Relaxed crystal structures

HgAs2 (I4122), relaxed in r2SCAN:
{"group": "I4_122", "cell": {"a": 8.063, "c": 4.803}, "sites": [["Hg", "4b", 0, 0, 0.5], ["As", "8f", 0.064, 0.25, 0.125]]}

HgAs2 (Pna21), relaxed in r2SCAN:
{"group": "Pna2_1", "cell": {"a": 10.335, "b": 5.791, "c": 5.523}, "sites": [["Hg", "4a", 0.1576, 0.1301, 0.255], ["As", "4a", 0.1279, 0.4316, 0.6123], ["As", "4a", 0.9881, 0.2557, 0.922]]}

HgAs2 (P41212), relaxed in r2SCAN:
{"group": "P4_12_12", "cell": {"a": 5.639, "c": 20.718}, "sites": [["Hg", "8b", 0.8655, 0.3608, 0.046], ["As", "8b", 0.1824, 0.7028, 0.0617], ["As", "8b", 0.0028, 1.0195, 0.1276]]}

HgAs2 (P43212), relaxed in r2SCAN:
{"group": "P4_32_12", "cell": {"a": 8.086, "c": 4.845}, "sites": [["Hg", "4a", 0.1846, 0.1846, 0], ["As", "8b", 0.8151, 0.5169, 0.9004]]}

HgAs2 (P21/c), relaxed in r2SCAN:
{"group": "P2_1/c", "cell": {"a": 9.987, "b": 7.996, "c": 8.467, "beta": 102.06}, "sites": [["Hg", "4e", 0.0691, 0.7393, 0.3725], ["Hg", "4e", 0.3959, 0.0955, 0.2357], ["As", "4e", 0.3724, 0.4288, 0.2152], ["As", "4e", 0.25, 0.4925, 0.4315], ["As", "4e", 0.089, 0.2613, 0.4112], ["As", "4e", 0.2343, 0.0146, 0.4441]]}

HgAs4 (P41212), relaxed in r2SCAN:
{"group": "P4_12_12", "cell": {"a": 5.578, "c": 16.132}, "sites": [["Hg", "4a", 0.8364, 0.8364, 0], ["As", "8b", 0.9854, 0.1019, 0.1316], ["As", "8b", 0.1723, 0.42, 0.0478]]}

HgAs4 (P212121), relaxed in r2SCAN:
{"group": "P2_12_12_1", "cell": {"a": 5.31, "b": 5.825, "c": 16.674}, "sites": [["Hg", "4a", 0.614, 0.6792, 0.1254], ["As", "4a", 0.7346, 0.9616, 0.2391], ["As", "4a", 0.9406, 0.2947, 0.1758], ["As", "4a", 0.8569, 0.0069, 0.9891], ["As", "4a", 0.2188, 0.1266, 0.0719]]}

MgHgAs8 (P21), relaxed in r2SCAN:
{"group": "P2_1", "cell": {"a": 5.521, "b": 16.037, "c": 5.506, "beta": 90.78}, "sites": [["Hg", "2a", 0.7896, 0.125, 0.3535], ["Mg", "2a", 0.2663, 0.3784, 0.1692], ["As", "2a", 1.0711, 0.2535, 0.4814], ["As", "2a", 0.4058, 0.1803, 0.6885], ["As", "2a", 0.0131, 0.9968, 0.6271], ["As", "2a", 0.1817, 0.082, 0.9513], ["As", "2a", 0.5767, 0.2596, 0.0198], ["As", "2a", 0.8955, 0.3346, 0.8104], ["As", "2a", 0.4648, 0.5076, 0.8873], ["As", "2a", 0.6422, 0.427, 0.5527]]}

MgHg3As16 (P1), relaxed in r2SCAN:
{"group": "P1", "cell": {"a": 5.631, "b": 16.403, "c": 5.456, "alpha": 88.8, "beta": 90.52, "gamma": 93.27}, "sites": [["Mg", "1a", 0.2387, 0.3762, 0.1579], ["Hg", "1a", 0.7196, 0.1371, 0.3404], ["Hg", "1a", 0.2452, 0.6115, 0.6098], ["Hg", "1a", 0.7962, 0.8771, 0.8727], ["As", "1a", 0.0319, 0.2509, 0.4851], ["As", "1a", 0.3573, 0.181, 0.6924], ["As", "1a", 0.01, 0.9926, 0.6078], ["As", "1a", 0.1492, 0.0758, 0.9562], ["As", "1a", 0.5299, 0.2629, 0.017], ["As", "1a", 0.8646, 0.3323, 0.806], ["As", "1a", 0.4748, 0.5038, 0.8767], ["As", "1a", 0.6325, 0.4234, 0.5425], ["As", "1a", 0.9915, 0.7384, 0.5268], ["As", "1a", 0.6489, 0.6734, 0.3077], ["As", "1a", 0.9827, 0.4901, 0.3525], ["As", "1a", 0.8356, 0.5776, 0.0287], ["As", "1a", 0.4848, 0.76, 0.9899], ["As", "1a", 0.1699, 0.8267, 0.2075], ["As", "1a", 0.5139, 0.0143, 0.1147], ["As", "1a", 0.3742, 0.9307, 0.4703]]}

MgHg3As16 (P21), relaxed in r2SCAN:
{"group": "P2_1", "cell": {"a": 5.47, "b": 5.617, "c": 32.732, "beta": 88.85}, "sites": [["Mg", "2a", 0.4307, 0.3327, 0.0591], ["As", "2a", 0.2704, 0.6321, 0.0005], ["As", "2a", 0.0657, 0.9581, 0.0373], ["As", "2a", 0.1443, 0.5335, 0.1231], ["As", "2a", 0.8102, 0.708, 0.0833], ["Hg", "2a", 0.877, 0.2784, 0.1765], ["As", "2a", 0.7997, 0.0042, 0.2404], ["As", "2a", 0.5787, 0.6743, 0.208], ["As", "2a", 0.6142, 1.0469, 0.1164], ["As", "2a", 0.2977, 0.88, 0.1604], ["Hg", "2a", 0.1517, 0.7868, 0.3104], ["As", "2a", 0.2617, 0.496, 0.2511], ["As", "2a", 0.4813, 0.1697, 0.2847], ["As", "2a", 0.3888, 0.493, 0.3784], ["As", "2a", 0.741, 0.3638, 0.3361], ["Hg", "2a", 0.6365, 0.698, 0.4356], ["As", "2a", 0.7337, 0.9886, 0.4948], ["As", "2a", 0.9588, 0.3169, 0.4615], ["As", "2a", 0.8908, -0.0067, 0.3676], ["As", "2a", 0.2317, 0.1229, 0.4101]]}

MgHg3As16 (P-1), relaxed in r2SCAN:
{"group": "P-1", "cell": {"a": 5.551, "b": 5.613, "c": 16.259, "alpha": 89.1, "beta": 84.9, "gamma": 89.51}, "sites": [["Mg", "1a", 0, 0, 0], ["Hg", "1f", 0.5, 0, 0.5], ["Hg", "2i", 0.1815, 0.4817, 0.7636], ["As", "2i", 0.1115, 0.9159, 0.2945], ["As", "2i", 0.1209, 0.7593, 0.6361], ["As", "2i", 0.1392, 0.2861, 0.1168], ["As", "2i", 0.1612, 0.4042, 0.4536], ["As", "2i", 0.3493, 0.6143, 0.0444], ["As", "2i", 0.3527, 0.1977, 0.8755], ["As", "2i", 0.3933, 0.7253, 0.381], ["As", "2i", 0.4322, 0.1215, 0.2033]]}
